Relaxed surfaces of BaMg2AlSb3 (C2/m)

Miller indices refer to the conventional cell with roughly a = 8.1 Å, b = 13.9 Å, c = 8.1 Å, beta = 90.5°. A slab's termination, or an adsorbate's site, needn't be the most stable one. Unless it was free, the lattice is the bulk crystal's, which may come from another functional.

A (001) slab (4 Al, 4 Ba, 8 Mg and 12 Sb atoms), relaxed in r2SCAN+rVV10:
28
Lattice="7.9805 0 0 3.9123 6.9558 0 0 0 32.2057" pbc="T T F"
Ba 7.925 4.638 8.323
Sb 5.411 0.051 10.058
Sb 9.194 2.196 10.062
Sb 5.286 4.472 10.239
Al 6.653 2.25 10.992
Mg 2.575 4.564 11.004
Mg 6.611 6.925 11.014
Mg 1.353 2.273 12.979
Al 5.292 4.615 13.007
Mg 9.236 6.868 12.974
Sb 6.593 2.353 13.764
Sb 2.748 4.617 13.9
Sb 6.515 6.834 13.913
Ba 3.982 2.208 16.113
Ba 8.018 4.564 16.092
Sb 1.272 2.155 18.306
Sb 9.397 6.893 18.293
Sb 5.407 4.419 18.442
Al 6.708 2.157 19.199
Mg 2.667 4.499 19.226
Mg 6.677 6.86 19.232
Mg 1.445 2.209 21.202
Al 5.347 4.522 21.214
Mg 9.302 6.803 21.192
Sb 6.715 2.301 21.966
Sb 2.806 4.577 22.143
Sb 6.589 6.721 22.148
Ba 4.075 2.135 23.882

A (001) slab (4 Al, 4 Ba, 8 Mg and 12 Sb atoms), relaxed in r2SCAN+rVV10:
28
Lattice="7.9805 0 0 3.9123 6.9558 0 0 0 30.2273" pbc="T T F"
Mg 1.319 2.211 8.046
Mg 9.319 6.89 8.046
Al 5.288 4.603 8.264
Sb 6.591 2.376 8.604
Sb 2.715 4.556 8.588
Sb 6.591 6.822 8.588
Ba 3.971 2.196 11.008
Ba 8.032 4.571 11.008
Sb 1.264 2.143 13.204
Sb 9.405 6.904 13.204
Sb 5.396 4.419 13.344
Al 6.709 2.174 14.11
Mg 2.651 4.49 14.126
Mg 6.68 6.847 14.126
Mg 1.423 2.19 16.101
Al 5.345 4.506 16.118
Mg 9.286 6.79 16.101
Sb 6.658 2.261 16.883
Sb 2.809 4.537 17.024
Sb 6.561 6.732 17.024
Ba 4.022 2.109 19.219
Ba 8.083 4.484 19.219
Sb 1.358 2.125 21.64
Sb 5.463 4.304 21.623
Sb 9.375 6.814 21.64
Al 6.765 2.078 21.963
Mg 2.754 4.47 22.181
Mg 6.647 6.746 22.181

A (13-1) slab (6 Al, 6 Ba, 12 Mg and 18 Sb atoms), relaxed in r2SCAN+rVV10:
42
Lattice="11.4074 0 0 3.091 11.1531 0 0 0 25.0774" pbc="T T F"
Mg 5.44 4.214 8.244
Mg 2.651 7.849 8.302
Al 8.215 0.526 8.542
Sb 13.737 10.67 8.525
Sb 7.914 3.092 8.725
Sb 5.242 6.921 8.777
Ba 11.415 2.983 8.923
Ba 5.843 10.328 8.877
Sb 11.944 6.314 9.072
Sb 3.46 2.569 9.16
Sb 9.283 10.22 9.159
Al 5.806 1.64 10.104
Mg 3.028 5.279 10.065
Mg 11.701 8.931 10.073
Mg 14.084 10.882 11.423
Mg 8.257 3.458 11.549
Al 5.47 7.147 11.464
Sb 7.889 6.205 12.199
Sb 5.153 9.741 12.213
Sb 10.836 2.442 12.3
Ba 11.39 5.894 12.477
Ba 8.657 9.62 12.601
Sb 6.121 1.919 12.777
Sb 3.487 5.773 12.865
Sb 12.158 9.309 12.878
Mg 8.699 0.903 13.528
Al 3.17 8.367 13.613
Mg 5.964 4.632 13.654
Al 11.151 2.721 14.973
Mg 8.346 6.583 15.004
Mg 5.612 10.235 15.012
Sb 2.09 1.792 15.917
Sb 10.765 5.294 15.919
Sb 8.103 9.201 16.005
Ba 5.542 1.378 16.155
Ba 2.797 5.186 16.201
Sb 3.398 8.593 16.3
Sb 9.042 1.269 16.352
Al 8.741 3.835 16.536
Sb 6.311 4.844 16.552
Mg 0.109 0.147 16.833
Mg 5.989 7.665 16.775

A (201) slab (6 Al, 6 Ba, 12 Mg and 18 Sb atoms), relaxed in r2SCAN+rVV10:
42
Lattice="11.4074 0 0 -3.0873 10.9817 0 0 0 25.156" pbc="T T F"
Mg 3.171 3.225 8.332
Mg 6.074 7.056 8.332
Al -2.646 10.647 8.389
Sb 0.612 2.241 8.667
Sb 6.329 9.786 8.667
Sb 3.515 5.979 8.763
Sb -0.62 9.113 8.826
Ba -0.046 5.625 8.854
Ba 2.893 9.504 8.854
Sb 5.354 1.852 9.18
Sb 7.987 5.327 9.18
Al 5.621 4.384 10.026
Mg 2.838 0.671 10.125
Mg 8.442 8.068 10.125
Mg 0.447 2.582 11.513
Al 3.133 6.269 11.474
Mg 5.955 9.853 11.513
Sb 0.712 5.363 12.205
Sb 3.35 8.845 12.205
Sb 9.392 1.527 12.489
Ba 5.86 1.313 12.578
Ba 8.642 4.985 12.578
Sb 5.11 4.771 12.667
Sb 2.382 0.935 12.951
Sb 8.065 8.435 12.951
Mg 2.648 3.716 13.643
Mg 5.459 7.427 13.643
Al 11.369 0.029 13.683
Mg 0.257 5.627 15.031
Mg 2.972 9.212 15.031
Al 8.881 1.914 15.13
Sb 6.515 0.972 15.976
Sb 9.148 4.447 15.976
Ba 3.141 0.674 16.302
Ba 8.522 7.776 16.302
Sb 0.627 8.167 16.33
Sb 10.987 0.319 16.393
Sb 2.482 4.057 16.49
Sb 5.086 7.494 16.49
Mg -0.076 3.073 16.824
Al 2.653 6.633 16.767
Mg 5.341 10.223 16.824

A (13-2) slab (8 Al, 8 Ba, 16 Mg and 24 Sb atoms), relaxed in r2SCAN+rVV10:
56
Lattice="11.4823 0 0 0.2203 13.9107 0 0 0 27.2574" pbc="T T F"
Ba 2.69 11.721 8.113
Sb 0.117 0.063 8.406
Sb 0.297 4.527 8.53
Mg 10.421 6.923 8.499
Sb 0.468 9.266 8.543
Mg 10.326 11.574 8.597
Al 10.409 2.365 8.774
Sb 8.195 2.437 10.093
Sb 8.188 6.864 10.077
Sb 8.053 11.594 10.109
Al 9.733 4.696 10.556
Mg 9.662 9.261 10.621
Mg 9.719 13.837 10.636
Ba 5.584 4.614 10.71
Ba 5.775 9.207 10.902
Mg 1.406 0.06 11.016
Al 1.585 9.263 11.024
Mg 1.581 4.571 11.05
Sb 3.087 7.021 11.256
Sb 3.174 2.235 11.396
Sb 3.103 11.5 11.387
Sb 10.9 4.698 13.001
Sb 11.196 9.372 13.052
Sb 11.161 13.855 13.13
Mg 1.027 2.329 13.335
Mg 1.13 6.928 13.404
Al 1.172 11.643 13.446
Ba 8.532 11.594 13.602
Ba 8.441 2.32 13.655
Al 4.318 2.271 13.811
Mg 4.36 6.986 13.854
Mg 4.463 11.584 13.922
Sb 5.812 0.058 14.128
Sb 5.777 4.542 14.205
Sb 6.073 9.216 14.257
Sb 2.387 2.414 15.87
Sb 2.316 11.679 15.861
Sb 2.403 6.892 16.001
Al 3.905 4.65 16.233
Mg 3.909 9.343 16.207
Mg 4.085 13.854 16.242
Ba 11.197 4.707 16.355
Ba 11.388 9.3 16.547
Mg 7.253 0.077 16.621
Mg 7.311 4.653 16.636
Al 7.239 9.218 16.702
Sb 8.919 2.32 17.148
Sb 8.785 7.05 17.18
Sb 8.778 11.477 17.164
Al 6.563 11.548 18.483
Mg 6.647 2.34 18.661
Sb 5.022 4.647 18.715
Sb 5.193 9.387 18.727
Mg 6.551 6.99 18.758
Sb 5.373 13.851 18.852
Ba 2.8 2.193 19.144
